Relaxed surfaces of CuInS2 (I-42d)

Miller indices refer to the conventional cell with roughly a = 5.5 Å, c = 11.1 Å. A slab's termination, or an adsorbate's site, needn't be the most stable one. Unless it was free, the lattice is the bulk crystal's, which may come from another functional.

A (001) slab (12 Cu, 12 In and 24 S atoms), relaxed in r2SCAN+rVV10 with the first 20 atoms held:
48
Lattice="7.7733 0 0 0 7.7733 0 0 0 30.9734" pbc="T T F"
In 1.943 1.943 12.714
Cu 5.83 1.943 12.714
Cu 1.943 5.83 12.714
In 5.83 5.83 12.714
S 7.66 1.83 14.101
S 4 2.057 14.101
S 3.773 5.717 14.101
S 0.113 5.943 14.101
Cu 0 0 15.487
In 3.887 0 15.487
In 0 3.887 15.487
Cu 3.887 3.887 15.487
S 1.83 0.113 16.873
S 2.057 3.773 16.873
S 5.717 4 16.873
S 5.943 7.66 16.873
Cu 1.943 1.943 18.259
In 5.83 1.943 18.259
In 1.943 5.83 18.259
Cu 5.83 5.83 18.259
In 6.008 2.955 8.211
Cu 5.846 5.623 8.375
S 0.199 5.711 8.441
S 3.738 5.865 8.422
S 0.428 2.043 8.525
S 3.898 1.852 8.575
Cu 4.067 7.623 9.835
In 0.129 7.73 9.848
In 3.528 3.942 9.919
Cu 7.609 4.027 9.999
S 5.848 0.106 11.306
S 5.726 3.766 11.321
S 2.181 7.673 11.304
S 1.625 4.022 11.435
S 7.635 5.684 19.54
S 4.026 5.974 19.549
S 0.146 2.051 19.726
S 3.749 1.861 19.758
In 7.76 7.675 21.007
Cu 0.032 3.985 21.07
In 3.907 4.021 21.068
Cu 3.821 7.696 21.059
S 1.831 4.777 22.358
S 2.027 6.922 22.355
S 5.736 7.506 22.446
S 5.943 3.935 22.478
Cu 5.88 1.828 22.635
In 7.03 5.788 24.249

A (215) slab (14 Cu, 14 In and 28 S atoms), relaxed in r2SCAN+rVV10 with the first 21 atoms held:
56
Lattice="10.3088 0 0 -2.982 9.8681 0 0 0 25.7088" pbc="T T F"
In 5.206 2.258 10.717
S 6.701 7.947 10.827
In 4.447 8.944 11.129
S 8.754 4.803 11.383
Cu 6.671 5.763 11.541
S 0.754 1.826 11.842
Cu 8.895 2.581 11.952
S 0.167 8.474 12.11
In -2.172 9.267 12.364
S 2.305 5.088 12.474
In 0.051 6.085 12.776
S 4.358 1.944 13.029
Cu 2.275 2.903 13.187
S 3.685 8.835 13.489
Cu 1.517 9.59 13.599
S 6.08 5.615 13.757
In 3.74 6.408 14.011
S 8.218 2.229 14.12
In 5.964 3.226 14.422
S 7.288 8.953 14.676
Cu 8.188 0.044 14.834
In 3.156 7.149 7.223
S 5.87 7.352 7.242
S 8.224 3.852 7.603
S -0.045 0.646 8.003
In 6.402 5.291 8.264
S -0.725 7.534 8.447
Cu 8.631 1.934 8.629
Cu 7.495 8.35 8.609
S 1.735 4.296 8.788
In -0.525 5.196 9.056
S 3.809 0.96 9.182
In 1.52 1.882 9.405
S 2.768 7.725 9.809
Cu 0.65 8.626 9.848
S 5.089 4.703 10.269
Cu 2.926 5.526 10.287
S 7.538 1.471 10.516
S -0.746 5.935 15.127
S 1.62 2.655 15.374
Cu 7.32 6.734 15.418
S 0.717 9.189 15.727
In -0.69 3.516 15.797
Cu 1.031 7.006 15.919
In 1.413 0.318 16.326
Cu 3.2 3.877 16.293
S 2.991 6.102 16.415
In 5.462 0.62 16.73
S 5.199 3.082 16.845
In 5.043 7.396 17.111
S 4.772 9.855 17.225
Cu 7.008 4.189 17.535
S 7.088 6.374 17.667
Cu 9.49 1.22 18.138
S 8.951 3.338 18.118
S -2.128 9.824 18.594

A (113) slab (16 Cu, 16 In and 32 S atoms), relaxed in r2SCAN+rVV10 with the first 25 atoms held:
64
Lattice="7.7733 0 0 3.8867 16.091 0 0 0 25.4668" pbc="T T F"
S 5.943 5.6 10.674
In 1.943 3.319 10.931
Cu 5.83 3.319 10.931
S 4 9.083 11.188
S 7.66 8.919 11.344
In 3.887 6.637 11.601
Cu 7.773 6.637 11.601
S 9.603 12.402 11.857
S 5.943 12.237 12.014
Cu 5.83 9.956 12.27
In 9.717 9.956 12.27
S 4 15.72 12.527
S 7.66 15.556 12.683
In 3.887 13.275 12.94
Cu 7.773 13.275 12.94
S 5.717 2.948 13.197
S 2.057 2.783 13.353
Cu 1.943 0.502 13.61
In 5.83 0.502 13.61
S 7.887 6.267 13.866
S 3.773 6.102 14.023
Cu 3.887 3.821 14.279
In 7.773 3.821 14.279
S 5.717 9.585 14.536
S 9.83 9.421 14.692
S 7.844 5.061 7.227
In 6.722 2.496 7.587
S 5.72 8.755 7.887
S 2.047 8.462 7.984
Cu 9.176 6.406 8.395
In 6.366 6.508 8.403
S 7.914 12.042 8.546
S 3.751 11.766 8.651
Cu 3.778 9.541 8.931
In 7.862 9.625 8.881
S 5.718 15.257 9.188
S 9.869 15.118 9.254
In 5.772 12.807 9.513
Cu 9.81 12.893 9.542
S 3.994 2.461 9.852
S 7.66 2.261 10.101
In 7.822 16.065 10.18
Cu 11.636 16.08 10.237
S 1.84 5.767 10.535
Cu 1.957 7.064 15.1
In 5.817 7.135 15.063
Cu 3.86 10.622 15.089
S 8.04 12.825 15.204
S 3.879 12.793 15.455
In 5.999 14.042 15.662
Cu 9.821 14.037 15.716
In 7.763 10.365 15.812
S 2.162 0.311 15.948
S 5.975 0.115 16.059
Cu 7.929 1.121 16.283
S 4.128 3.362 16.545
S 7.838 3.316 16.751
Cu 5.957 4.535 16.98
In 2.156 4.703 16.972
S 5.972 6.652 17.447
S 1.979 7.032 17.367
Cu 7.763 7.946 17.718
In 4.082 0.931 17.926
S 7.682 10.052 18.163
